Relaxed structures from a DFT study of the reaction Si-H* + HfCl4 → Si-Cl* + HfHCl3 (ligand's swap with surface hydrogen) on Si(100)-(2×1), with one H on each dimer atom

They can include metastable forms and reference structures, such as a clean host or a free molecule. Learned potentials proposed many of the starting structures, and made any amorphous part.

A slab (Cl4H24HfSi56), relaxed in r2SCAN+rVV10 with the first 32 atoms held:
85
Lattice="10.8715 0 0 0 10.8715 0 0 0 27.5" pbc="T T F"
H 0.806 0.806 6.005
H 6.239 0.804 6
H 1.912 1.912 6.005
H 7.35 1.914 6
H 3.524 3.524 6.005
H 8.957 3.522 6
H 4.63 4.63 6.005
H 10.068 4.632 6
H 0.804 6.239 6
H 6.242 6.242 6.005
H 7.348 7.348 6.005
H 1.914 7.35 6
H 3.522 8.957 6
H 8.959 8.959 6.005
H 4.632 10.068 6
H 10.066 10.066 6.005
Si 0 0 6.928
Si 5.436 0 6.928
Si 2.718 2.718 6.928
Si 8.154 2.718 6.928
Si 0 5.436 6.928
Si 5.436 5.436 6.928
Si 2.718 8.154 6.928
Si 8.154 8.154 6.928
Si 4.077 1.359 8.287
Si 9.513 1.359 8.287
Si 1.359 4.077 8.287
Si 6.795 4.077 8.287
Si 4.077 6.795 8.287
Si 9.513 6.795 8.287
Si 1.359 9.513 8.287
Si 6.795 9.513 8.287
Si 8.128 0.025 9.643
Si 5.46 2.694 9.643
Si 10.85 2.74 9.642
Si 8.177 5.412 9.644
Si 2.696 5.458 9.644
Si 0.021 8.132 9.643
Si 5.413 8.176 9.642
Si 2.742 10.848 9.644
Si 1.358 1.357 10.917
Si 4.079 4.075 10.919
Si 6.796 6.796 10.917
Si 9.509 9.516 10.916
Si 6.793 1.36 11.086
Si 9.513 4.073 11.083
Si 1.358 6.795 11.081
Si 4.081 9.512 11.083
Si 10.865 0.004 12.232
Si 2.718 2.716 12.234
Si 5.438 5.435 12.234
Si 8.149 8.16 12.233
Si 8.157 2.712 12.489
Si 10.87 5.435 12.479
Si 2.719 8.155 12.478
Si 5.441 10.867 12.489
Si 9.586 1.28 13.738
Si 3.99 1.415 13.727
Si 1.431 3.999 13.72
Si 6.739 4.163 13.728
Si 4.154 6.722 13.72
Si 9.436 6.872 13.713
Si 6.873 9.438 13.738
Si 1.282 9.589 13.712
Si 2.19 0.505 14.945
Si 0.505 2.216 14.945
Si 4.911 3.243 14.878
Si 3.211 4.942 14.942
Si 7.648 5.963 14.946
Si 5.937 7.649 14.946
Si 10.376 8.649 14.933
Si 8.677 10.348 14.951
H 2.527 0.119 16.343
H 0.156 2.597 16.343
H 5.285 2.868 16.293
H 2.857 5.296 16.347
H 8.033 5.626 16.343
H 5.556 7.997 16.344
H 10.758 8.267 16.325
H 8.333 10.692 16.358
Cl 5.334 0.081 17.198
Cl 8.073 2.818 17.195
Hf 6.174 1.981 18.231
Cl 4.612 3.548 18.919
Cl 6.994 1.16 20.219

A slab (Cl4H24HfSi56), relaxed in r2SCAN+rVV10 with the first 32 atoms held:
85
Lattice="10.8715 0 0 0 10.8715 0 0 0 27.5" pbc="T T F"
H 0.806 0.806 6.005
H 6.239 0.804 6
H 1.912 1.912 6.005
H 7.35 1.914 6
H 3.524 3.524 6.005
H 8.957 3.522 6
H 4.63 4.63 6.005
H 10.068 4.632 6
H 0.804 6.239 6
H 6.242 6.242 6.005
H 7.348 7.348 6.005
H 1.914 7.35 6
H 3.522 8.957 6
H 8.959 8.959 6.005
H 4.632 10.068 6
H 10.066 10.066 6.005
Si 0 0 6.928
Si 5.436 0 6.928
Si 2.718 2.718 6.928
Si 8.154 2.718 6.928
Si 0 5.436 6.928
Si 5.436 5.436 6.928
Si 2.718 8.154 6.928
Si 8.154 8.154 6.928
Si 4.077 1.359 8.287
Si 9.513 1.359 8.287
Si 1.359 4.077 8.287
Si 6.795 4.077 8.287
Si 4.077 6.795 8.287
Si 9.513 6.795 8.287
Si 1.359 9.513 8.287
Si 6.795 9.513 8.287
Si 8.132 0.021 9.646
Si 5.461 2.692 9.642
Si 10.848 2.742 9.643
Si 8.176 5.412 9.642
Si 2.694 5.459 9.642
Si 0.022 8.131 9.644
Si 5.414 8.179 9.643
Si 2.74 10.849 9.644
Si 1.358 1.359 10.918
Si 4.077 4.074 10.913
Si 6.796 6.795 10.914
Si 9.511 9.513 10.923
Si 6.795 1.357 11.087
Si 9.511 4.074 11.082
Si 1.357 6.797 11.083
Si 4.081 9.516 11.082
Si 0 0.004 12.239
Si 2.724 2.715 12.23
Si 5.435 5.435 12.224
Si 8.156 8.146 12.238
Si 5.434 0.003 12.491
Si 8.15 2.718 12.488
Si 10.869 5.433 12.481
Si 2.721 8.158 12.478
Si 9.595 1.294 13.738
Si 4.001 1.438 13.737
Si 1.437 4.001 13.712
Si 6.713 4.158 13.718
Si 4.153 6.721 13.713
Si 9.436 6.86 13.734
Si 6.86 9.421 13.73
Si 1.294 9.597 13.722
Si 4.923 3.24 14.945
Si 3.219 4.938 14.934
Si 10.396 8.642 14.941
Si 8.685 10.329 14.901
Si 2.212 0.511 14.961
Si 0.517 2.224 14.952
Si 7.641 5.934 14.953
Si 5.933 7.635 14.955
H 0.145 2.643 16.332
H 5.297 2.893 16.344
H 2.84 5.32 16.326
H 8.014 5.522 16.336
H 5.518 8.019 16.333
H 10.785 8.295 16.337
H 8.284 10.699 16.307
H 2.588 0.127 16.352
Cl 6.168 0.583 17.961
Cl 8.148 8.129 18.022
Cl 10.138 0.558 18.363
Hf 8.098 10.359 18.637
Cl 7.865 10.276 20.924

A slab (Cl4H24HfSi56), relaxed in r2SCAN+rVV10 with the first 32 atoms held:
85
Lattice="10.8715 0 0 0 10.8715 0 0 0 27.5" pbc="T T F"
H 0.806 0.806 6.005
H 6.239 0.804 6
H 1.912 1.912 6.005
H 7.35 1.914 6
H 3.524 3.524 6.005
H 8.957 3.522 6
H 4.63 4.63 6.005
H 10.068 4.632 6
H 0.804 6.239 6
H 6.242 6.242 6.005
H 7.348 7.348 6.005
H 1.914 7.35 6
H 3.522 8.957 6
H 8.959 8.959 6.005
H 4.632 10.068 6
H 10.066 10.066 6.005
Si 0 0 6.928
Si 5.436 0 6.928
Si 2.718 2.718 6.928
Si 8.154 2.718 6.928
Si 0 5.436 6.928
Si 5.436 5.436 6.928
Si 2.718 8.154 6.928
Si 8.154 8.154 6.928
Si 4.077 1.359 8.287
Si 9.513 1.359 8.287
Si 1.359 4.077 8.287
Si 6.795 4.077 8.287
Si 4.077 6.795 8.287
Si 9.513 6.795 8.287
Si 1.359 9.513 8.287
Si 6.795 9.513 8.287
Si 8.131 0.022 9.645
Si 5.462 2.692 9.642
Si 10.848 2.74 9.643
Si 8.177 5.412 9.643
Si 2.693 5.46 9.643
Si 0.021 8.133 9.644
Si 5.413 8.177 9.643
Si 2.741 10.848 9.643
Si 1.358 1.359 10.916
Si 4.079 4.076 10.909
Si 6.795 6.796 10.916
Si 9.512 9.514 10.924
Si 6.797 1.358 11.087
Si 9.511 4.074 11.083
Si 1.356 6.798 11.083
Si 4.08 9.514 11.083
Si 0.003 0.001 12.239
Si 2.722 2.718 12.224
Si 5.436 5.432 12.225
Si 8.153 8.151 12.239
Si 5.436 0.003 12.489
Si 8.151 2.719 12.489
Si 10.869 5.435 12.48
Si 2.719 8.157 12.48
Si 9.598 1.295 13.735
Si 3.998 1.44 13.724
Si 1.439 4.002 13.709
Si 6.714 4.156 13.725
Si 4.152 6.715 13.71
Si 9.432 6.861 13.729
Si 6.86 9.427 13.735
Si 1.293 9.594 13.729
Si 0.519 2.227 14.949
Si 4.923 3.231 14.943
Si 3.221 4.933 14.934
Si 5.927 7.636 14.95
Si 10.391 8.635 14.942
Si 8.691 10.335 14.906
Si 2.216 0.515 14.954
Si 7.64 5.938 14.955
H 2.614 0.138 16.341
H 0.142 2.655 16.325
H 5.294 2.86 16.339
H 2.839 5.316 16.325
H 8.017 5.542 16.342
H 5.501 8.014 16.326
H 10.766 8.26 16.334
H 8.301 10.724 16.314
Cl 10.725 0.172 18.057
Cl 7.979 8.301 18.059
Cl 6.949 1.211 18.322
Hf 8.566 10.459 18.667
Cl 8.699 10.326 20.959

A slab (Cl4H24HfSi56), relaxed in r2SCAN+rVV10 with the first 32 atoms held:
85
Lattice="10.8715 0 0 0 10.8715 0 0 0 27.5" pbc="T T F"
H 0.806 0.806 6.006
H 6.239 0.804 6
H 1.912 1.912 6.006
H 7.35 1.914 6
H 3.524 3.524 6.006
H 8.957 3.522 6
H 4.63 4.63 6.006
H 10.068 4.632 6
H 0.804 6.239 6
H 6.242 6.242 6.006
H 7.348 7.348 6.006
H 1.914 7.35 6
H 3.522 8.957 6
H 8.959 8.959 6.006
H 4.632 10.068 6
H 10.066 10.066 6.006
Si 0 0 6.928
Si 5.436 0 6.928
Si 2.718 2.718 6.928
Si 8.154 2.718 6.928
Si 0 5.436 6.928
Si 5.436 5.436 6.928
Si 2.718 8.154 6.928
Si 8.154 8.154 6.928
Si 4.077 1.359 8.287
Si 9.513 1.359 8.287
Si 1.359 4.077 8.287
Si 6.795 4.077 8.287
Si 4.077 6.795 8.287
Si 9.513 6.795 8.287
Si 1.359 9.513 8.287
Si 6.795 9.513 8.287
Si 8.13 0.024 9.644
Si 5.462 2.692 9.643
Si 10.847 2.742 9.645
Si 8.176 5.414 9.643
Si 2.697 5.457 9.643
Si 0.022 8.132 9.644
Si 5.413 8.178 9.645
Si 2.74 10.85 9.643
Si 1.359 1.36 10.918
Si 4.08 4.073 10.915
Si 6.794 6.794 10.918
Si 9.51 9.515 10.919
Si 6.796 1.358 11.088
Si 9.507 4.076 11.083
Si 1.359 6.794 11.08
Si 4.078 9.518 11.084
Si 10.87 0.002 12.235
Si 2.724 2.714 12.233
Si 5.44 5.429 12.232
Si 8.151 8.155 12.235
Si 5.433 0.006 12.492
Si 8.148 2.721 12.492
Si 10.87 5.434 12.477
Si 2.719 8.155 12.477
Si 9.598 1.301 13.732
Si 4.002 1.439 13.74
Si 1.435 4.001 13.711
Si 6.715 4.151 13.74
Si 4.152 6.718 13.71
Si 9.436 6.866 13.719
Si 6.852 9.427 13.732
Si 1.287 9.589 13.719
Si 2.211 0.502 14.943
Si 0.529 2.213 14.944
Si 4.907 3.247 14.95
Si 3.209 4.945 14.931
Si 7.652 5.942 14.943
Si 5.941 7.624 14.944
Si 10.381 8.644 14.94
Si 8.682 10.343 14.885
H 2.552 0.122 16.343
H 0.201 2.597 16.345
H 2.827 5.326 16.323
H 8.031 5.601 16.343
H 5.556 7.951 16.344
H 10.733 8.291 16.347
H 8.323 10.703 16.31
H 5.244 2.91 16.361
Cl 8.252 2.666 17.064
Cl 5.489 10.771 17.062
Hf 7.316 0.837 18.143
Cl 8.829 10.198 19.027
Cl 6.358 1.792 20.006

A slab (ClH23Si56), relaxed in r2SCAN+rVV10 with the first 32 atoms held:
80
Lattice="10.8715 0 0 0 10.8715 0 0 0 27.5" pbc="T T F"
H 0.806 0.806 6.006
H 6.239 0.804 6
H 1.912 1.912 6.006
H 7.35 1.914 6
H 3.524 3.524 6.006
H 8.957 3.522 6
H 4.63 4.63 6.006
H 10.068 4.632 6
H 0.804 6.239 6
H 6.242 6.242 6.006
H 7.348 7.348 6.006
H 1.914 7.35 6
H 3.522 8.957 6
H 8.959 8.959 6.006
H 4.632 10.068 6
H 10.066 10.066 6.006
Si 0 0 6.928
Si 5.436 0 6.928
Si 2.718 2.718 6.928
Si 8.154 2.718 6.928
Si 0 5.436 6.928
Si 5.436 5.436 6.928
Si 2.718 8.154 6.928
Si 8.154 8.154 6.928
Si 4.077 1.359 8.287
Si 9.513 1.359 8.287
Si 1.359 4.077 8.287
Si 6.795 4.077 8.287
Si 4.077 6.795 8.287
Si 9.513 6.795 8.287
Si 1.359 9.513 8.287
Si 6.795 9.513 8.287
Si 8.13 0.024 9.644
Si 5.458 2.695 9.644
Si 10.848 2.741 9.644
Si 8.177 5.414 9.643
Si 2.695 5.459 9.644
Si 0.025 8.129 9.644
Si 5.413 8.178 9.644
Si 2.74 10.849 9.643
Si 1.359 1.36 10.918
Si 4.077 4.077 10.919
Si 6.795 6.795 10.918
Si 9.514 9.512 10.915
Si 6.794 1.36 11.084
Si 9.513 4.079 11.083
Si 1.36 6.794 11.087
Si 4.075 9.513 11.083
Si 2.718 2.717 12.235
Si 5.437 5.436 12.235
Si 8.16 8.152 12.232
Si 0.002 10.866 12.232
Si 5.43 0.003 12.482
Si 8.151 2.724 12.482
Si 0.002 5.433 12.487
Si 2.721 8.152 12.487
Si 9.594 1.293 13.715
Si 3.999 1.436 13.73
Si 1.437 3.997 13.729
Si 6.717 4.155 13.729
Si 4.157 6.717 13.728
Si 9.438 6.867 13.728
Si 6.861 9.432 13.716
Si 1.286 9.588 13.727
Si 2.211 0.505 14.949
Si 3.227 4.927 14.947
Si 7.648 5.943 14.949
Si 10.369 8.657 14.942
Si 8.664 10.362 14.907
Si 0.508 2.208 14.951
Si 4.931 3.223 14.95
Si 5.945 7.646 14.95
H 2.589 0.125 16.342
H 0.122 2.586 16.341
H 5.309 2.846 16.343
H 2.848 5.306 16.34
H 8.026 5.565 16.343
H 5.566 8.032 16.34
H 10.719 8.309 16.351
Cl 8.118 0.037 16.843
